Relaxed structures from a DFT study of Ti on Al's site at the 1/2⟨110⟩ edge dislocation in Al (Fm-3m)

They can include metastable forms and reference structures, such as a clean host or a free molecule. Learned potentials proposed many of the starting structures, and made any amorphous part.

The defect in the dipole's cell (Al743Ti), relaxed in PBEsol with the first 502 atoms held:
744
Lattice="44.2214 0 0 0.0733 27.8419 2.4589 0 0 9.8355" pbc="T T T"
Al 5.705 1.381 0.748
Al 17.616 1.38 0.744
Al 8.663 1.494 0.717
Al 11.652 1.538 0.703
Al 14.649 1.497 0.713
Al 26.454 0.918 0.82
Al 23.516 1.069 0.798
Al 2.763 1.239 0.775
Al 20.571 1.227 0.774
Al 23.913 7.932 0.781
Al 21.132 8.079 0.795
Al 18.395 8.247 0.841
Al 4.997 8.258 0.827
Al 7.69 8.405 0.917
Al 15.707 8.394 0.939
Al 10.361 8.413 1.019
Al 13.035 8.398 1.031
Al 7.086 3.719 1.524
Al 16.238 3.718 1.517
Al 10.112 3.793 1.476
Al 13.195 3.79 1.47
Al 25.085 3.265 1.61
Al 22.164 3.411 1.589
Al 4.118 3.578 1.564
Al 19.221 3.568 1.561
Al 25.406 10.202 1.598
Al 22.637 10.352 1.61
Al 3.505 10.539 1.625
Al 19.889 10.521 1.634
Al 28.343 17.11 1.567
Al 25.61 17.272 1.602
Al 22.864 17.443 1.628
Al 0.529 17.454 1.637
Al 3.306 17.599 1.646
Al 20.097 17.596 1.641
Al 6.101 17.719 1.649
Al 17.312 17.719 1.646
Al 8.904 17.8 1.65
Al 11.71 17.828 1.65
Al 14.514 17.8 1.649
Al 6.241 10.697 1.658
Al 17.155 10.689 1.668
Al 8.977 10.79 1.696
Al 11.7 10.8 1.716
Al 14.421 10.78 1.704
Al 11.655 6.036 2.095
Al 8.524 6.027 2.199
Al 14.783 6.018 2.173
Al 32.456 19.421 2.204
Al 35.13 19.397 2.23
Al 5.454 5.922 2.335
Al 17.883 5.912 2.322
Al 29.784 19.413 2.287
Al 37.802 19.424 2.337
Al 23.745 5.62 2.411
Al 20.845 5.761 2.386
Al 24.095 12.63 2.425
Al 21.346 12.799 2.448
Al 27.1 19.546 2.389
Al 40.5 19.578 2.42
Al 24.37 19.717 2.442
Al 1.468 26.739 2.443
Al 22.008 26.727 2.445
Al 4.394 26.88 2.424
Al 19.069 26.879 2.423
Al 7.321 27.003 2.404
Al 16.133 27.007 2.401
Al 4.802 12.976 2.467
Al 18.598 12.964 2.473
Al 7.563 13.094 2.491
Al 10.326 13.146 2.512
Al 13.083 13.143 2.515
Al 15.841 13.085 2.497
Al 43.249 19.729 2.456
Al 1.818 19.867 2.466
Al 21.592 19.866 2.459
Al 4.633 19.992 2.464
Al 18.784 19.995 2.46
Al 7.463 20.091 2.46
Al 10.297 20.148 2.455
Al 13.13 20.15 2.454
Al 15.961 20.096 2.456
Al 27.911 26.417 2.5
Al 24.955 26.569 2.469
Al 22.045 1.147 3.245
Al 4.233 1.311 3.221
Al 19.095 1.305 3.219
Al 7.181 1.444 3.191
Al 16.135 1.446 3.186
Al 10.153 1.526 3.166
Al 13.155 1.528 3.164
Al 22.517 8.003 3.244
Al 25.527 14.91 3.235
Al 24.986 0.992 3.268
Al 19.757 8.16 3.271
Al 6.349 8.34 3.325
Al 17.047 8.333 3.343
Al 22.78 15.08 3.26
Al 20.027 15.244 3.281
Al 3.373 15.255 3.282
Al 6.145 15.385 3.292
Al 17.263 15.379 3.293
Al 8.927 15.467 3.3
Al 11.709 15.494 3.305
Al 14.488 15.464 3.302
Al 26.151 21.96 3.344
Al 41.551 21.98 3.324
Al 0.233 22.114 3.297
Al 23.22 22.108 3.301
Al 3.112 22.243 3.283
Al 20.329 22.245 3.282
Al 5.983 22.359 3.272
Al 8.851 22.444 3.263
Al 14.583 22.448 3.261
Al 17.453 22.364 3.269
Al 11.717 22.477 3.258
Al 9.027 8.428 3.433
Al 38.572 21.845 3.403
Al 11.697 8.394 3.499
Al 14.37 8.41 3.452
Al 29.195 21.825 3.464
Al 32.335 21.783 3.596
Al 35.453 21.777 3.557
Al 11.652 3.796 3.923
Al 20.697 3.488 4.035
Al 17.735 3.647 4
Al 5.596 3.651 4.005
Al 8.59 3.769 3.958
Al 14.726 3.768 3.95
Al 29.711 17.058 4.007
Al 26.977 17.185 4.044
Al 23.627 3.337 4.059
Al 24.019 10.274 4.062
Al 21.261 10.434 4.079
Al 4.874 10.62 4.099
Al 18.521 10.609 4.109
Al 15.787 10.747 4.146
Al 7.609 10.757 4.136
Al 24.239 17.359 4.075
Al 43.371 17.377 4.088
Al 1.915 17.529 4.102
Al 21.483 17.522 4.095
Al 4.702 17.663 4.107
Al 18.706 17.662 4.103
Al 7.502 17.765 4.108
Al 10.307 17.821 4.109
Al 13.113 17.821 4.108
Al 15.914 17.766 4.107
Al 39.931 24.183 4.148
Al 24.828 24.307 4.126
Al 42.873 24.327 4.119
Al 1.567 24.467 4.101
Al 21.895 24.46 4.102
Al 4.472 24.598 4.084
Al 18.979 24.6 4.082
Al 7.372 24.71 4.068
Al 16.072 24.715 4.065
Al 10.271 24.779 4.057
Al 13.17 24.782 4.056
Al 10.341 10.801 4.169
Al 13.059 10.794 4.173
Al 30.812 24.04 4.214
Al 33.891 24.019 4.233
Al 27.795 24.149 4.164
Al 36.945 24.056 4.194
Al 10.096 6.039 4.586
Al 13.213 6.032 4.57
Al 6.968 5.985 4.738
Al 16.353 5.978 4.715
Al 31.12 19.407 4.694
Al 33.794 19.418 4.661
Al 36.464 19.389 4.739
Al 19.376 5.836 4.822
Al 3.973 5.853 4.828
Al 28.445 19.463 4.802
Al 39.144 19.496 4.844
Al 11.724 27.094 4.846
Al 25.187 5.554 4.878
Al 22.299 5.689 4.859
Al 25.473 12.552 4.875
Al 22.72 12.714 4.894
Al 3.424 12.899 4.914
Al 19.973 12.884 4.919
Al 6.181 13.042 4.938
Al 17.221 13.032 4.944
Al 25.742 19.634 4.881
Al 41.868 19.656 4.902
Al 0.419 19.799 4.922
Al 22.986 19.793 4.912
Al 3.223 19.931 4.925
Al 20.191 19.933 4.919
Al 6.047 20.046 4.921
Al 17.374 20.05 4.917
Al 8.88 20.126 4.916
Al 14.546 20.129 4.914
Al 11.713 20.156 4.913
Al 26.432 26.49 4.943
Al 23.481 26.648 4.915
Al 44.226 26.667 4.911
Al 2.931 26.811 4.892
Al 20.538 26.804 4.893
Al 5.857 26.946 4.872
Al 17.601 26.947 4.871
Al 8.787 27.05 4.854
Al 14.664 27.054 4.852
Al 8.945 13.128 4.961
Al 14.462 13.121 4.967
Al 11.705 13.151 4.976
Al 29.393 26.355 4.975
Al 8.663 1.494 5.635
Al 11.652 1.538 5.621
Al 14.649 1.497 5.631
Al 26.454 0.919 5.738
Al 23.516 1.069 5.716
Al 2.763 1.239 5.692
Al 20.571 1.227 5.692
Al 5.705 1.381 5.666
Al 17.616 1.38 5.662
Al 23.913 7.932 5.698
Al 21.132 8.079 5.712
Al 4.997 8.258 5.745
Al 26.903 14.833 5.681
Al 24.154 14.994 5.707
Al 1.99 15.178 5.734
Al 21.405 15.164 5.73
Al 4.758 15.325 5.746
Al 18.647 15.317 5.747
Al 1.674 22.179 5.749
Al 21.772 22.178 5.749
Al 4.548 22.304 5.736
Al 18.89 22.308 5.734
Al 7.418 22.407 5.726
Al 16.018 22.412 5.723
Al 10.284 22.468 5.719
Al 13.15 22.47 5.718
Al 18.395 8.247 5.759
Al 7.69 8.405 5.835
Al 7.536 15.433 5.756
Al 15.876 15.428 5.757
Al 10.318 15.488 5.762
Al 13.099 15.486 5.763
Al 27.652 21.885 5.85
Al 40.076 21.911 5.812
Al 24.678 22.036 5.776
Al 43.008 22.048 5.767
Al 10.361 8.413 5.937
Al 13.035 8.397 5.948
Al 15.707 8.394 5.856
Al 37.025 21.797 5.938
Al 30.769 21.792 6.005
Al 33.892 21.778 6.059
Al 7.086 3.719 6.442
Al 16.238 3.718 6.435
Al 10.112 3.792 6.393
Al 13.195 3.789 6.388
Al 25.085 3.265 6.528
Al 22.164 3.411 6.507
Al 4.118 3.578 6.481
Al 19.221 3.568 6.479
Al 25.406 10.202 6.516
Al 22.637 10.352 6.528
Al 3.505 10.539 6.543
Al 28.343 17.11 6.485
Al 25.61 17.272 6.52
Al 22.864 17.443 6.545
Al 20.435 24.532 6.55
Al 5.922 24.658 6.534
Al 17.525 24.662 6.532
Al 8.822 24.752 6.52
Al 11.72 24.79 6.514
Al 14.621 24.756 6.518
Al 19.889 10.521 6.552
Al 6.241 10.697 6.576
Al 17.155 10.689 6.586
Al 8.977 10.79 6.614
Al 11.7 10.8 6.634
Al 14.421 10.78 6.622
Al 0.529 17.454 6.555
Al 3.306 17.599 6.564
Al 20.097 17.596 6.559
Al 6.101 17.719 6.567
Al 17.312 17.719 6.564
Al 8.904 17.8 6.567
Al 11.71 17.828 6.567
Al 14.514 17.8 6.566
Al 29.296 24.082 6.648
Al 38.444 24.113 6.628
Al 26.307 24.227 6.601
Al 41.407 24.255 6.591
Al 0.112 24.398 6.568
Al 23.359 24.385 6.572
Al 3.02 24.534 6.551
Al 32.348 24.023 6.691
Al 35.428 24.026 6.677
Al 11.655 6.036 7.013
Al 8.525 6.027 7.116
Al 14.782 6.018 7.09
Al 32.456 19.421 7.122
Al 35.13 19.397 7.148
Al 17.883 5.912 7.24
Al 29.784 19.413 7.205
Al 23.745 5.62 7.328
Al 20.845 5.761 7.304
Al 5.454 5.922 7.253
Al 24.095 12.63 7.343
Al 37.801 19.424 7.254
Al 27.1 19.546 7.307
Al 40.499 19.578 7.338
Al 4.394 26.88 7.342
Al 19.069 26.879 7.341
Al 7.321 27.003 7.321
Al 16.133 27.007 7.319
Al 10.255 27.081 7.307
Al 13.195 27.084 7.307
Al 21.346 12.799 7.365
Al 4.802 12.976 7.385
Al 18.598 12.964 7.391
Al 7.563 13.094 7.408
Al 10.326 13.146 7.43
Al 13.083 13.143 7.433
Al 15.841 13.085 7.415
Al 24.37 19.717 7.36
Al 43.249 19.729 7.374
Al 1.818 19.867 7.383
Al 21.592 19.866 7.376
Al 4.633 19.992 7.382
Al 18.784 19.995 7.377
Al 7.463 20.091 7.377
Al 10.297 20.148 7.373
Al 13.13 20.15 7.372
Al 15.961 20.096 7.374
Al 27.911 26.417 7.418
Al 24.955 26.569 7.387
Al 1.468 26.739 7.361
Al 22.008 26.727 7.363
Al 4.233 1.311 8.139
Al 19.095 1.305 8.136
Al 7.181 1.444 8.108
Al 16.135 1.446 8.104
Al 10.153 1.526 8.083
Al 13.154 1.528 8.081
Al 24.986 0.992 8.185
Al 22.045 1.147 8.163
Al 22.518 8.003 8.161
Al 19.757 8.159 8.188
Al 6.349 8.34 8.242
Al 25.527 14.91 8.153
Al 22.78 15.08 8.178
Al 20.027 15.244 8.198
Al 3.373 15.255 8.199
Al 6.145 15.385 8.21
Al 17.263 15.379 8.211
Al 8.927 15.467 8.218
Al 11.709 15.494 8.223
Al 14.488 15.464 8.22
Al 41.551 21.98 8.242
Al 0.233 22.114 8.215
Al 23.22 22.108 8.219
Al 3.112 22.243 8.201
Al 20.329 22.245 8.2
Al 5.983 22.359 8.19
Al 8.851 22.444 8.18
Al 14.583 22.448 8.178
Al 17.453 22.364 8.187
Al 11.717 22.477 8.176
Al 17.047 8.334 8.26
Al 38.571 21.845 8.321
Al 26.151 21.96 8.262
Al 9.026 8.428 8.35
Al 11.697 8.394 8.416
Al 14.37 8.41 8.369
Al 29.195 21.825 8.382
Al 32.335 21.783 8.514
Al 35.454 21.777 8.475
Al 11.652 3.796 8.841
Al 17.735 3.647 8.917
Al 5.597 3.651 8.922
Al 8.59 3.769 8.875
Al 14.726 3.768 8.867
Al 29.711 17.058 8.924
Al 23.627 3.337 8.976
Al 20.697 3.488 8.953
Al 24.019 10.274 8.979
Al 21.261 10.434 8.996
Al 4.874 10.62 9.017
Al 18.522 10.609 9.026
Al 26.977 17.185 8.961
Al 24.239 17.359 8.993
Al 43.371 17.377 9.005
Al 1.915 17.529 9.019
Al 21.483 17.522 9.012
Al 4.702 17.663 9.024
Al 18.706 17.662 9.021
Al 7.502 17.765 9.025
Al 10.307 17.821 9.026
Al 13.113 17.821 9.025
Al 15.914 17.766 9.024
Al 24.828 24.307 9.044
Al 42.874 24.327 9.037
Al 1.567 24.467 9.018
Al 21.895 24.46 9.019
Al 4.472 24.598 9.001
Al 18.979 24.6 8.999
Al 7.372 24.71 8.985
Al 16.072 24.715 8.983
Al 10.271 24.779 8.975
Al 13.17 24.782 8.974
Al 15.787 10.747 9.063
Al 7.609 10.757 9.053
Al 10.341 10.801 9.086
Al 13.059 10.794 9.09
Al 30.812 24.04 9.132
Al 27.795 24.149 9.081
Al 36.945 24.057 9.111
Al 39.931 24.182 9.066
Al 33.891 24.019 9.151
Al 10.095 6.039 9.503
Al 13.213 6.032 9.488
Al 16.352 5.978 9.631
Al 31.12 19.407 9.612
Al 33.794 19.418 9.578
Al 19.376 5.836 9.739
Al 3.973 5.853 9.745
Al 6.968 5.985 9.654
Al 36.464 19.389 9.656
Al 28.445 19.463 9.719
Al 25.187 5.554 9.795
Al 22.299 5.689 9.777
Al 25.473 12.552 9.792
Al 22.72 12.714 9.812
Al 3.424 12.899 9.832
Al 19.973 12.884 9.837
Al 39.145 19.496 9.761
Al 25.742 19.634 9.798
Al 41.868 19.656 9.819
Al 0.419 19.799 9.839
Al 22.986 19.793 9.829
Al 3.223 19.932 9.842
Al 20.191 19.933 9.836
Al 6.047 20.046 9.838
Al 17.374 20.05 9.834
Al 8.88 20.126 9.833
Al 14.546 20.129 9.831
Al 11.713 20.156 9.83
Al 23.481 26.648 9.833
Al 44.226 26.667 9.828
Al 2.931 26.811 9.81
Al 20.538 26.804 9.81
Al 5.857 26.946 9.79
Al 17.601 26.948 9.788
Al 8.787 27.05 9.771
Al 11.724 27.094 9.764
Al 14.664 27.054 9.77
Al 6.181 13.042 9.855
Al 17.221 13.032 9.861
Al 8.945 13.128 9.878
Al 14.462 13.122 9.884
Al 11.705 13.151 9.893
Al 29.393 26.355 9.893
Al 26.432 26.49 9.86
Al 26.903 14.833 10.599
Al 24.154 14.994 10.624
Al 21.405 15.164 10.648
Al 7.418 22.407 10.643
Al 16.018 22.412 10.64
Al 10.284 22.468 10.636
Al 13.15 22.47 10.635
Al 1.99 15.178 10.651
Al 4.758 15.325 10.664
Al 18.647 15.317 10.664
Al 7.536 15.433 10.673
Al 15.876 15.428 10.674
Al 10.318 15.488 10.68
Al 13.099 15.486 10.681
Al 40.076 21.911 10.729
Al 24.677 22.036 10.693
Al 43.008 22.048 10.684
Al 1.674 22.179 10.666
Al 21.772 22.178 10.667
Al 4.548 22.304 10.654
Al 18.89 22.308 10.651
Al 27.652 21.885 10.767
Al 30.769 21.792 10.922
Al 37.025 21.797 10.855
Al 33.892 21.778 10.976
Al 17.525 24.662 11.449
Al 8.822 24.751 11.437
Al 11.72 24.79 11.431
Al 14.621 24.756 11.435
Al 38.444 24.113 11.545
Al 26.307 24.227 11.519
Al 41.407 24.255 11.508
Al 0.112 24.398 11.485
Al 23.359 24.385 11.489
Al 3.02 24.534 11.468
Al 20.435 24.532 11.468
Al 5.922 24.658 11.452
Al 32.348 24.023 11.608
Al 35.428 24.026 11.594
Al 29.296 24.082 11.565
Al 10.255 27.081 12.225
Al 13.195 27.084 12.224
Al 35.27 0.747 0.848
Al 29.392 0.796 0.842
Al 38.2 0.833 0.833
Al 41.126 0.955 0.815
Al 44.054 1.095 0.796
Al 29.555 7.71 0.785
Al 32.393 7.676 0.79
Al 35.228 7.671 0.811
Al 38.033 7.728 0.805
Al 26.726 7.805 0.781
Al 40.862 7.848 0.778
Al 43.683 7.965 0.775
Al 2.252 8.104 0.786
Al 32.332 0.73 0.854
Al 31.077 17.032 1.534
Al 33.797 17.016 1.523
Al 36.522 17.03 1.548
Al 33.801 3.035 1.646
Al 27.994 3.14 1.628
Al 30.902 3.056 1.639
Al 36.697 3.092 1.624
Al 39.594 3.18 1.624
Al 42.497 3.301 1.604
Al 1.188 3.436 1.588
Al 30.983 10.017 1.584
Al 33.776 10.005 1.583
Al 36.601 9.993 1.616
Al 28.193 10.082 1.593
Al 39.426 10.126 1.584
Al 42.206 10.241 1.588
Al 0.752 10.379 1.604
Al 39.257 17.137 1.586
Al 41.995 17.298 1.619
Al 32.378 5.349 2.449
Al 29.501 5.395 2.436
Al 35.25 5.381 2.442
Al 38.079 5.442 2.433
Al 26.627 5.492 2.426
Al 40.957 5.529 2.429
Al 43.84 5.653 2.408
Al 2.512 5.784 2.388
Al 32.395 12.335 2.39
Al 35.183 12.313 2.394
Al 29.623 12.38 2.398
Al 37.971 12.374 2.404
Al 26.855 12.482 2.41
Al 40.753 12.515 2.41
Al 43.513 12.659 2.425
Al 2.047 12.819 2.445
Al 30.881 26.309 2.529
Al 33.881 26.278 2.538
Al 36.865 26.332 2.521
Al 39.819 26.451 2.491
Al 42.76 26.594 2.463
Al 1.298 1.166 3.244
Al 30.971 7.68 3.244
Al 33.828 7.659 3.245
Ti 36.632 7.698 3.242
Al 28.139 7.753 3.241
Al 39.431 7.78 3.237
Al 25.316 7.866 3.239
Al 42.278 7.899 3.233
Al 0.862 8.034 3.237
Al 31.039 14.689 3.189
Al 33.799 14.659 3.184
Al 36.557 14.673 3.201
Al 28.28 14.768 3.211
Al 39.318 14.785 3.223
Al 42.077 14.938 3.247
Al 33.803 0.729 3.308
Al 30.858 0.751 3.305
Al 36.735 0.795 3.298
Al 27.922 0.852 3.289
Al 39.663 0.892 3.28
Al 42.594 1.022 3.261
Al 3.631 8.179 3.261
Al 0.611 15.099 3.267
Al 2.65 3.507 4.035
Al 29.595 10.039 4.048
Al 32.402 9.99 4.04
Al 35.213 9.975 4.047
Al 37.989 10.03 4.044
Al 40.79 10.162 4.042
Al 32.439 17.017 3.983
Al 35.158 17.013 3.99
Al 37.888 17.069 4.025
Al 32.337 3.023 4.104
Al 29.445 3.087 4.095
Al 35.245 3.059 4.099
Al 38.152 3.134 4.088
Al 26.541 3.2 4.079
Al 41.061 3.226 4.074
Al 43.955 3.364 4.056
Al 26.798 10.138 4.054
Al 43.583 10.303 4.056
Al 2.129 10.458 4.072
Al 40.623 17.213 4.063
Al 33.798 12.316 4.849
Al 33.773 5.324 4.905
Al 28.063 5.44 4.891
Al 30.922 5.354 4.904
Al 36.665 5.405 4.87
Al 39.558 5.455 4.891
Al 42.414 5.581 4.879
Al 1.062 5.72 4.858
Al 31.019 12.342 4.854
Al 36.578 12.334 4.865
Al 28.24 12.422 4.862
Al 39.356 12.44 4.864
Al 42.127 12.576 4.877
Al 0.669 12.736 4.893
Al 41.291 26.523 4.935
Al 32.379 26.284 4.995
Al 35.379 26.3 4.989
Al 38.342 26.391 4.963
Al 32.42 14.667 5.639
Al 35.177 14.666 5.647
Al 38.2 0.827 5.745
Al 41.133 0.949 5.732
Al 44.058 1.091 5.713
Al 29.555 7.712 5.702
Al 32.393 7.653 5.701
Al 35.226 7.676 5.678
Al 38.036 7.734 5.671
Al 26.726 7.806 5.699
Al 40.864 7.825 5.688
Al 43.683 7.967 5.691
Al 2.251 8.105 5.704
Al 29.661 14.718 5.656
Al 37.937 14.729 5.67
Al 40.697 14.854 5.691
Al 43.452 15.015 5.714
Al 32.327 0.724 5.769
Al 35.271 0.742 5.761
Al 29.389 0.793 5.759
Al 33.797 17.014 6.44
Al 27.991 3.138 6.546
Al 36.697 3.07 6.538
Al 39.609 3.162 6.539
Al 42.51 3.292 6.529
Al 1.192 3.435 6.505
Al 31.005 10.003 6.501
Al 33.814 9.985 6.509
Al 28.198 10.083 6.509
Al 39.387 10.105 6.507
Al 42.184 10.226 6.502
Al 0.747 10.379 6.52
Al 31.078 17.03 6.45
Al 36.521 17.032 6.464
Al 39.256 17.134 6.502
Al 41.994 17.297 6.536
Al 30.888 3.045 6.564
Al 33.789 3.017 6.561
Al 36.602 10.037 6.551
Al 35.225 5.348 7.322
Al 38.104 5.414 7.314
Al 26.624 5.493 7.343
Al 40.978 5.521 7.347
Al 43.843 5.652 7.327
Al 2.514 5.785 7.304
Al 32.405 12.325 7.306
Al 35.186 12.34 7.326
Al 29.626 12.376 7.314
Al 37.968 12.4 7.333
Al 26.855 12.482 7.327
Al 40.745 12.507 7.326
Al 43.512 12.656 7.341
Al 32.357 5.338 7.369
Al 29.497 5.394 7.358
Al 2.048 12.819 7.362
Al 30.88 26.308 7.446
Al 36.865 26.336 7.435
Al 39.819 26.451 7.406
Al 42.76 26.594 7.379
Al 33.882 26.278 7.454
Al 42.279 7.899 8.15
Al 31.039 14.689 8.104
Al 33.797 14.667 8.099
Al 36.556 14.693 8.122
Al 28.279 14.768 8.126
Al 39.319 14.79 8.139
Al 33.8 0.722 8.229
Al 30.859 0.75 8.227
Al 36.737 0.776 8.213
Al 27.923 0.852 8.209
Al 39.665 0.883 8.2
Al 42.593 1.021 8.183
Al 1.298 1.167 8.163
Al 30.97 7.681 8.163
Al 33.802 7.662 8.164
Al 36.631 7.697 8.159
Al 28.137 7.753 8.159
Al 39.458 7.782 8.152
Al 25.317 7.866 8.156
Al 0.864 8.034 8.155
Al 3.631 8.179 8.178
Al 42.077 14.938 8.161
Al 0.611 15.098 8.182
Al 32.439 17.021 8.9
Al 35.157 17.014 8.907
Al 37.889 17.07 8.942
Al 32.349 3.032 9.025
Al 35.248 3.036 9.001
Al 29.446 3.091 9.015
Al 38.148 3.111 8.989
Al 26.541 3.2 8.996
Al 41.048 3.233 8.995
Al 43.954 3.368 8.975
Al 2.65 3.507 8.953
Al 29.591 10.042 8.966
Al 32.386 9.998 8.958
Al 35.194 10.006 8.998
Al 26.797 10.138 8.972
Al 38.009 10.066 8.999
Al 40.809 10.174 8.958
Al 43.588 10.306 8.97
Al 2.131 10.458 8.99
Al 40.623 17.216 8.98
Al 33.817 5.345 9.818
Al 28.066 5.439 9.809
Al 30.947 5.368 9.826
Al 36.663 5.366 9.766
Al 39.512 5.473 9.801
Al 42.39 5.595 9.799
Al 1.06 5.719 9.776
Al 33.787 12.334 9.768
Al 28.235 12.425 9.78
Al 31.006 12.351 9.765
Al 36.577 12.362 9.789
Al 39.365 12.456 9.783
Al 42.138 12.587 9.789
Al 0.674 12.739 9.811
Al 32.377 26.281 9.913
Al 35.377 26.297 9.908
Al 38.345 26.386 9.881
Al 41.292 26.52 9.852
Al 29.658 14.721 10.574
Al 32.417 14.672 10.558
Al 35.176 14.674 10.571
Al 37.938 14.735 10.592
Al 40.7 14.861 10.61
Al 43.456 15.019 10.632
